Relaxed structures from a DFT study of cyclo[C(CH3)CH2CH2CHCH] adsorbed on Al/Sc-terminated Al3Sc(111)

They can include metastable forms and reference structures, such as a clean host or a free molecule. Learned potentials proposed many of the starting structures, and made any amorphous part.

A slab (Al48C6H9Sc16), relaxed in rev-vdW-DF2 with the first 32 atoms held:
79
Lattice="11.5808 0 0 -5.7904 10.0292 0 0 0 25" pbc="T T F"
Sc 0 0 6
Al 2.895 0 6
Sc 5.79 0 6
Al 8.686 0 6
Al -1.448 2.507 6
Al 1.448 2.507 6
Al 4.343 2.507 6
Al 7.238 2.507 6
Sc -2.895 5.015 6
Al 0 5.015 6
Sc 2.895 5.015 6
Al 5.79 5.015 6
Al -4.343 7.522 6
Al -1.448 7.522 6
Al 1.448 7.522 6
Al 4.343 7.522 6
Al 1.448 0.836 8.364
Al 4.343 0.836 8.364
Al 7.238 0.836 8.364
Al 10.133 0.836 8.364
Sc 0 3.343 8.364
Al 2.895 3.343 8.364
Sc 5.79 3.343 8.364
Al 8.686 3.343 8.364
Al -1.448 5.85 8.364
Al 1.448 5.85 8.364
Al 4.343 5.85 8.364
Al 7.238 5.85 8.364
Sc -2.895 8.358 8.364
Al 0 8.358 8.364
Sc 2.895 8.358 8.364
Al 5.79 8.358 8.364
Sc 2.907 1.691 10.691
Sc 8.683 1.678 10.714
Al -2.885 6.707 10.742
Sc -0.012 6.685 10.725
Al 2.882 6.71 10.74
Al 0.007 1.669 10.801
Al 5.798 1.717 10.766
Al -1.416 4.153 10.762
Al 1.406 4.159 10.765
Al 4.375 4.173 10.758
Al 7.216 4.177 10.759
Sc 5.799 6.702 10.757
Al -4.319 9.185 10.831
Al -1.466 9.19 10.758
Al 1.482 9.173 10.767
Al 4.331 9.199 10.777
Sc 5.805 0.002 13.05
Sc -2.894 5.014 13.042
Sc 2.882 5.002 13.037
Al 2.968 0.025 13.114
Al 4.199 7.509 13.079
Al -1.425 2.537 13.21
Al 1.44 2.529 13.187
Al -0.009 4.983 13.249
Al 5.8 4.978 13.217
Al -1.487 7.529 13.232
Al 2.873 9.998 13.196
Al 4.369 2.529 13.26
Al 7.239 2.509 13.266
Al 1.43 7.524 13.256
Sc 5.806 9.962 13.27
Al -4.32 7.525 13.36
C 6.682 8.41 15.316
H 0.998 0.646 15.532
H 5.442 6.558 15.574
H -3.839 8.285 15.601
C -5.386 9.763 15.675
H 3.61 8.112 15.855
C 5.727 7.478 16.111
C 4.96 9.762 16.253
H 8.956 0.91 16.391
H 10.464 1.858 16.499
C 4.497 8.344 16.475
C 9.991 0.904 16.772
H 6.245 7.155 17.03
H 4.176 8.199 17.522
H 9.92 0.846 17.872

A slab (Al48C6H9Sc16), relaxed in rev-vdW-DF2 with the first 32 atoms held:
79
Lattice="11.5808 0 0 -5.7904 10.0292 0 0 0 25" pbc="T T F"
Sc 0 0 6
Al 2.895 0 6
Sc 5.79 0 6
Al 8.686 0 6
Al -1.448 2.507 6
Al 1.448 2.507 6
Al 4.343 2.507 6
Al 7.238 2.507 6
Sc -2.895 5.015 6
Al 0 5.015 6
Sc 2.895 5.015 6
Al 5.79 5.015 6
Al -4.343 7.522 6
Al -1.448 7.522 6
Al 1.448 7.522 6
Al 4.343 7.522 6
Al 1.448 0.836 8.364
Al 4.343 0.836 8.364
Al 7.238 0.836 8.364
Al 10.133 0.836 8.364
Sc 0 3.343 8.364
Al 2.895 3.343 8.364
Sc 5.79 3.343 8.364
Al 8.686 3.343 8.364
Al -1.448 5.85 8.364
Al 1.448 5.85 8.364
Al 4.343 5.85 8.364
Al 7.238 5.85 8.364
Sc -2.895 8.358 8.364
Al 0 8.358 8.364
Sc 2.895 8.358 8.364
Al 5.79 8.358 8.364
Sc 2.889 1.681 10.706
Sc 8.696 1.692 10.691
Al -2.905 6.711 10.75
Al 2.906 6.706 10.738
Sc 5.781 6.683 10.723
Al 4.325 9.19 10.75
Al 0.003 1.719 10.764
Al 5.797 1.671 10.809
Al -1.416 4.175 10.767
Al 1.422 4.178 10.762
Al 4.375 4.153 10.762
Al 7.2 4.16 10.772
Sc 0.011 6.705 10.762
Al -4.309 9.173 10.761
Al -1.46 9.201 10.78
Al 1.472 9.188 10.823
Sc 0.011 0.004 13.038
Sc 2.897 5.016 13.041
Al 8.752 0.023 13.103
Sc 8.671 4.999 13.055
Al -1.593 7.5 13.095
Al 4.357 2.532 13.21
Al 7.23 2.513 13.208
Al 0.006 4.989 13.244
Al 4.311 7.528 13.212
Al -2.931 10.005 13.172
Al -1.421 2.528 13.26
Al 1.444 2.514 13.26
Al 5.781 4.977 13.25
Al 7.22 7.527 13.258
Sc 0.035 9.972 13.27
Al 1.483 7.534 13.353
C 0.797 8.344 15.311
H 0.311 7.379 15.542
H -1.163 9.491 15.498
H 3.01 8.326 15.693
C -0.077 9.489 15.664
H 8.51 0.695 15.9
C 2.064 8.617 16.173
C 6.377 0.491 16.259
H 6.368 2.637 16.42
C 7.811 0.095 16.515
H 4.75 1.891 16.483
C 5.8 1.762 16.778
H 1.979 8.023 17.099
H 8.088 0.296 17.565
H 5.863 1.776 17.881

A slab (Al48C6H9Sc16), relaxed in rev-vdW-DF2 with the first 32 atoms held:
79
Lattice="11.5808 0 0 -5.7904 10.0292 0 0 0 25" pbc="T T F"
Sc 0 0 6
Al 2.895 0 6
Sc 5.79 0 6
Al 8.686 0 6
Al -1.448 2.507 6
Al 1.448 2.507 6
Al 4.343 2.507 6
Al 7.238 2.507 6
Sc -2.895 5.015 6
Al 0 5.015 6
Sc 2.895 5.015 6
Al 5.79 5.015 6
Al -4.343 7.522 6
Al -1.448 7.522 6
Al 1.448 7.522 6
Al 4.343 7.522 6
Al 1.448 0.836 8.364
Al 4.343 0.836 8.364
Al 7.238 0.836 8.364
Al 10.133 0.836 8.364
Sc 0 3.343 8.364
Al 2.895 3.343 8.364
Sc 5.79 3.343 8.364
Al 8.686 3.343 8.364
Al -1.448 5.85 8.364
Al 1.448 5.85 8.364
Al 4.343 5.85 8.364
Al 7.238 5.85 8.364
Sc -2.895 8.358 8.364
Al 0 8.358 8.364
Sc 2.895 8.358 8.364
Al 5.79 8.358 8.364
Sc 2.883 1.687 10.697
Sc 8.689 1.682 10.706
Al 2.897 6.71 10.745
Sc 5.789 6.685 10.727
Al -4.342 9.188 10.738
Al -0.007 1.72 10.764
Al 5.783 1.673 10.806
Al -1.433 4.181 10.756
Al 1.41 4.17 10.764
Al 4.368 4.166 10.762
Al 7.2 4.153 10.767
Al -2.911 6.718 10.753
Sc -0.018 6.706 10.776
Al -1.477 9.187 10.815
Al 1.449 9.207 10.772
Al 4.295 9.171 10.77
Sc 8.68 5.013 13.041
Sc 5.776 10.028 13.037
Sc 2.901 5.004 13.051
Al 1.582 7.532 13.086
Al -2.971 10.022 13.071
Al -1.44 2.521 13.25
Al 4.355 2.528 13.193
Al 7.236 2.526 13.217
Al -0.028 4.967 13.206
Al 5.783 4.973 13.246
Al -4.312 7.527 13.216
Al 2.911 10.01 13.189
Al 1.423 2.518 13.26
Al 4.358 7.519 13.275
Sc -0.037 9.99 13.256
Al -1.495 7.519 13.458
C -0.892 8.33 15.541
H 2.945 0.843 15.632
H 1.083 9.431 15.572
H 0.638 6.76 15.73
H -3.124 8.474 15.711
C -0.007 9.501 15.668
C 5.112 0.631 15.943
H 5.588 1.596 16.116
H -1.011 6.207 16.091
C -0.323 7.062 16.179
C -2.205 8.819 16.211
C 3.672 0.336 16.292
H -2.229 8.395 17.232
H 3.45 0.706 17.308
H -0.146 7.243 17.256

A slab (Al48C6H9Sc16), relaxed in rev-vdW-DF2 with the first 32 atoms held:
79
Lattice="11.5808 0 0 -5.7904 10.0292 0 0 0 25" pbc="T T F"
Sc 0 0 6
Al 2.895 0 6
Sc 5.79 0 6
Al 8.686 0 6
Al -1.448 2.507 6
Al 1.448 2.507 6
Al 4.343 2.507 6
Al 7.238 2.507 6
Sc -2.895 5.015 6
Al 0 5.015 6
Sc 2.895 5.015 6
Al 5.79 5.015 6
Al -4.343 7.522 6
Al -1.448 7.522 6
Al 1.448 7.522 6
Al 4.343 7.522 6
Al 1.448 0.836 8.364
Al 4.343 0.836 8.364
Al 7.238 0.836 8.364
Al 10.133 0.836 8.364
Sc 0 3.343 8.364
Al 2.895 3.343 8.364
Sc 5.79 3.343 8.364
Al 8.686 3.343 8.364
Al -1.448 5.85 8.364
Al 1.448 5.85 8.364
Al 4.343 5.85 8.364
Al 7.238 5.85 8.364
Sc -2.895 8.358 8.364
Al 0 8.358 8.364
Sc 2.895 8.358 8.364
Al 5.79 8.358 8.364
Sc 2.906 1.691 10.696
Sc 8.681 1.679 10.717
Al -2.885 6.701 10.73
Sc -0.013 6.682 10.72
Al 2.88 6.708 10.748
Al 0.007 1.673 10.795
Al 5.796 1.718 10.767
Al -1.416 4.152 10.761
Al 1.409 4.159 10.771
Al 4.375 4.175 10.769
Al 7.212 4.178 10.763
Sc 5.795 6.708 10.762
Al -4.306 9.185 10.807
Al -1.464 9.192 10.758
Al 1.482 9.173 10.769
Al 4.319 9.197 10.771
Sc 5.808 0.007 13.046
Sc -2.893 5.018 13.036
Al 2.964 0.031 13.149
Sc 2.879 5.001 13.054
Al 4.187 7.508 13.109
Al -1.425 2.522 13.227
Al 1.439 2.505 13.216
Al -0.013 4.976 13.247
Al 5.796 5.003 13.248
Al -1.483 7.538 13.216
Al 2.883 10 13.227
Sc 5.822 9.953 13.185
Al 4.375 2.532 13.262
Al 7.237 2.518 13.26
Al 1.419 7.525 13.257
Al -4.301 7.553 13.304
H -0.196 0.495 15.171
C 6.537 8.375 15.247
H 5.785 7.585 15.424
C -5.522 9.734 15.831
H 1.933 1.153 15.983
H -3.257 7.177 15.987
C -3.783 8.134 16.017
H 5.234 9.532 16.532
C 1.481 0.323 16.563
C -3.345 9.207 16.704
H 4.343 0.114 17.036
H -1.489 8.408 17.448
H 1.195 0.752 17.54
C -2.073 9.339 17.466
H -2.258 9.617 18.517
